Relaxed structures: Pm-3m ScAl3(100) on P42/nmc HfO2(001)

4 cells of ScAl3(100) on 5 of HfO2(001), with [001] along [120]; the film is strained by −2.3% and −2.3% in the plane and +1.6% along its normal. The learned potential PET-MAD placed the film on the substrate, for up to three pairs of terminations. DFT then relaxed up to 6 Å on each side of the interface, with the rest of the substrate held and the rest of the film rigid, and the same atoms of each slab alone.

The strained slab of Pm-3m ScAl3(100) alone (36 Al and 12 Sc atoms), relaxed in r2SCAN+rVV10:
48
Lattice="3.5642 7.1284 0 -7.1284 3.5642 0 0 0 24" pbc="T T F"
Al -2.417 2.137 6.778
Al 0.256 3.029 6.777
Al -5.981 3.919 6.778
Al -3.308 4.811 6.777
Al -0.635 5.702 6.778
Al 2.038 6.593 6.777
Al -4.199 7.484 6.778
Al -1.526 8.375 6.777
Al -0.635 1.246 8.822
Al -4.199 3.028 8.822
Al 1.147 4.81 8.822
Al -2.417 6.592 8.822
Sc -1.526 3.919 8.905
Sc -5.09 5.701 8.905
Sc 0.256 7.483 8.905
Sc -3.308 9.265 8.905
Al -2.417 2.136 10.987
Al 0.257 3.028 10.987
Al -5.981 3.918 10.987
Al -3.307 4.81 10.987
Al -0.634 5.701 10.987
Al 2.039 6.592 10.987
Al -4.199 7.483 10.987
Al -1.525 8.374 10.987
Al -0.633 1.245 13.056
Al -4.197 3.027 13.056
Sc -1.526 3.918 13.064
Al 1.149 4.81 13.056
Sc -5.09 5.7 13.064
Al -2.415 6.592 13.056
Sc 0.257 7.482 13.064
Sc -3.308 9.265 13.064
Al -2.417 2.141 15.151
Al 0.258 3.033 15.152
Al -5.982 3.923 15.151
Al -3.306 4.815 15.152
Al -0.635 5.705 15.151
Al 2.04 6.598 15.152
Al -4.2 7.487 15.151
Al -1.524 8.38 15.152
Al -0.636 1.252 17.204
Al -4.2 3.034 17.204
Sc -1.529 3.923 17.194
Al 1.146 4.816 17.204
Sc -5.093 5.705 17.194
Al -2.418 6.598 17.204
Sc 0.253 7.487 17.194
Sc -3.311 9.27 17.194

The interface (36 Al, 35 Hf, 70 O and 12 Sc atoms), relaxed in r2SCAN+rVV10:
153
Lattice="3.5642 7.1284 0 -7.1284 3.5642 0 0 0 43.2" pbc="T T F"
O -5.373 3.572 6.664
O -1.809 3.572 6.664
O 1.755 3.572 6.664
O -1.809 7.136 6.664
O 1.755 7.136 6.664
Hf -1.805 1.789 7.608
Hf -5.369 5.354 7.608
Hf -1.805 5.354 7.608
Hf 1.76 5.354 7.608
Hf -1.805 8.918 7.608
O -0.022 1.791 8.542
O -3.586 5.355 8.542
O -0.022 5.355 8.542
O -3.586 8.92 8.542
O -0.022 8.92 8.542
O -5.367 3.571 9.273
O -1.803 3.571 9.273
O 1.761 3.571 9.273
O -1.803 7.135 9.273
O 1.761 7.135 9.273
Hf -3.588 3.565 10.246
Hf -0.024 3.565 10.246
Hf -3.588 7.129 10.246
Hf -0.024 7.129 10.246
Hf 3.541 7.129 10.246
O -0.004 1.783 11.245
O -3.569 5.347 11.245
O -0.004 5.347 11.245
O -3.569 8.911 11.245
O -0.004 8.911 11.245
O -5.345 3.564 11.843
O -1.78 3.564 11.843
O -5.345 7.129 11.843
O -1.78 7.129 11.843
O 1.784 7.129 11.843
Hf -1.782 1.782 12.856
Hf -5.346 5.346 12.856
Hf -1.782 5.346 12.856
Hf 1.782 5.346 12.856
Hf -1.782 8.911 12.856
O -3.564 1.782 13.895
O 0 1.782 13.895
O -3.564 5.346 13.895
O 0 5.346 13.895
O -3.564 8.911 13.895
O -5.346 3.564 14.394
O -1.782 3.564 14.394
O 1.782 3.564 14.394
O -1.782 7.128 14.394
O 1.782 7.128 14.394
Hf 0 0 15.432
Hf -3.564 3.564 15.432
Hf 0 3.564 15.432
Hf -3.564 7.128 15.432
Hf 0 7.128 15.432
O -3.564 1.782 16.471
O 0 1.782 16.471
O -3.564 5.346 16.471
O 0 5.346 16.471
O -3.564 8.911 16.471
O -5.346 3.564 16.97
O -1.782 3.564 16.97
O 1.782 3.564 16.97
O -1.782 7.128 16.97
O 1.782 7.128 16.97
Hf -1.782 1.782 18.009
Hf -5.346 5.346 18.009
Hf -1.782 5.346 18.009
Hf 1.782 5.346 18.009
Hf -1.782 8.911 18.009
O -3.57 1.84 19.009
O -0.02 1.951 19
O 0.021 5.33 19.038
O -3.581 5.424 19.032
O -3.542 8.841 19.038
O -1.684 7.109 19.545
O -5.425 3.614 19.594
O -1.869 3.667 19.559
O 1.861 7.154 19.589
O 1.789 3.609 19.734
Hf -0.093 3.547 20.518
Hf -3.46 7.169 20.509
Hf -3.656 3.567 20.619
Hf 0.101 7.132 20.637
Hf -3.565 10.679 20.795
O -3.434 1.797 21.492
O 0.178 1.868 21.611
O 0.138 5.28 21.684
O -3.716 5.446 21.673
O -3.695 8.815 21.663
O -1.752 3.544 22.132
O -1.76 7.202 22.113
O -5.326 3.459 22.229
O 1.785 7.184 22.233
Hf -1.823 5.367 22.927
Hf -1.76 1.818 23.241
Hf -1.963 8.879 23.309
Hf -5.218 5.176 23.489
Hf 1.536 5.533 23.531
O 1.749 3.574 23.866
O -0.056 8.899 24.013
O 0.008 1.329 24.076
O -3.691 9.39 24.143
O -3.213 5.094 24.287
O -0.445 5.62 24.292
Sc -0.034 0.048 25.752
Sc -1.814 5.373 26.008
Sc -0.038 8.921 26.035
Sc 1.74 3.578 26.102
Al -1.003 2.718 26.337
Al -4.544 4.463 26.264
Al 0.927 6.267 26.314
Al -2.643 8.023 26.341
Al -1.795 0.915 28.226
Al 0.813 1.771 28.18
Al -2.738 3.583 28.202
Al -0.048 4.489 28.183
Al 2.683 5.397 28.188
Al -3.595 6.242 28.177
Al -0.903 7.152 28.209
Al -1.841 9.829 28.218
Sc -0.036 0.023 30.331
Sc -3.603 1.805 30.302
Al -0.926 2.687 30.287
Sc 1.745 3.585 30.251
Al -4.49 4.472 30.301
Sc -1.821 5.368 30.28
Al 0.851 6.264 30.303
Al -2.713 8.05 30.288
Al -1.819 0.914 32.37
Al 0.853 1.804 32.371
Al -5.383 2.696 32.37
Al -2.711 3.586 32.371
Al -0.037 4.478 32.37
Al 2.635 5.369 32.371
Al -3.601 6.26 32.37
Al -0.929 7.151 32.371
Sc -0.04 0.023 34.417
Sc -3.604 1.805 34.417
Sc 1.742 3.587 34.417
Sc -1.822 5.369 34.417
Al -0.93 2.696 34.486
Al -4.494 4.478 34.486
Al 0.852 6.26 34.486
Al -2.712 8.042 34.486
Al -1.821 0.917 36.569
Al 0.852 1.806 36.566
Al -5.386 2.7 36.569
Al -2.712 3.589 36.566
Al -0.039 4.482 36.569
Al 2.634 5.371 36.566
Al -3.603 6.264 36.569
Al -0.93 7.153 36.566

The strained slab of Pm-3m ScAl3(100) alone (36 Al and 12 Sc atoms), relaxed in r2SCAN+rVV10:
48
Lattice="3.5642 7.1284 0 -7.1284 3.5642 0 0 0 24" pbc="T T F"
Sc -0.039 0.041 6.73
Sc -3.603 1.823 6.73
Sc 1.744 3.605 6.73
Sc -1.821 5.387 6.73
Al -0.93 2.714 6.872
Al -4.494 4.496 6.871
Al 0.853 6.278 6.872
Al -2.712 8.06 6.872
Al -1.821 0.931 8.834
Al 0.852 1.823 8.834
Al -5.385 2.714 8.834
Al -2.712 3.605 8.834
Al -0.039 4.496 8.834
Al 2.635 5.387 8.834
Al -3.603 6.278 8.834
Al -0.93 7.169 8.834
Sc -0.038 0.04 10.919
Sc -3.603 1.822 10.919
Al -0.93 2.713 10.927
Sc 1.744 3.604 10.919
Al -4.494 4.496 10.927
Sc -1.821 5.386 10.919
Al 0.852 6.278 10.927
Al -2.712 8.06 10.927
Al -1.82 0.931 13.004
Al 0.852 1.822 13.004
Al -5.384 2.713 13.004
Al -2.712 3.604 13.004
Al -0.038 4.496 13.004
Al 2.634 5.386 13.004
Al -3.602 6.278 13.004
Al -0.93 7.168 13.004
Sc -0.04 0.041 15.051
Sc -3.605 1.823 15.051
Al -0.931 2.714 15.119
Sc 1.742 3.605 15.051
Al -4.495 4.496 15.119
Sc -1.823 5.387 15.051
Al 0.851 6.278 15.119
Al -2.713 8.06 15.119
Al -1.822 0.935 17.202
Al 0.851 1.824 17.199
Al -5.386 2.717 17.202
Al -2.713 3.606 17.199
Al -0.04 4.499 17.202
Al 2.634 5.388 17.199
Al -3.604 6.282 17.202
Al -0.931 7.171 17.199
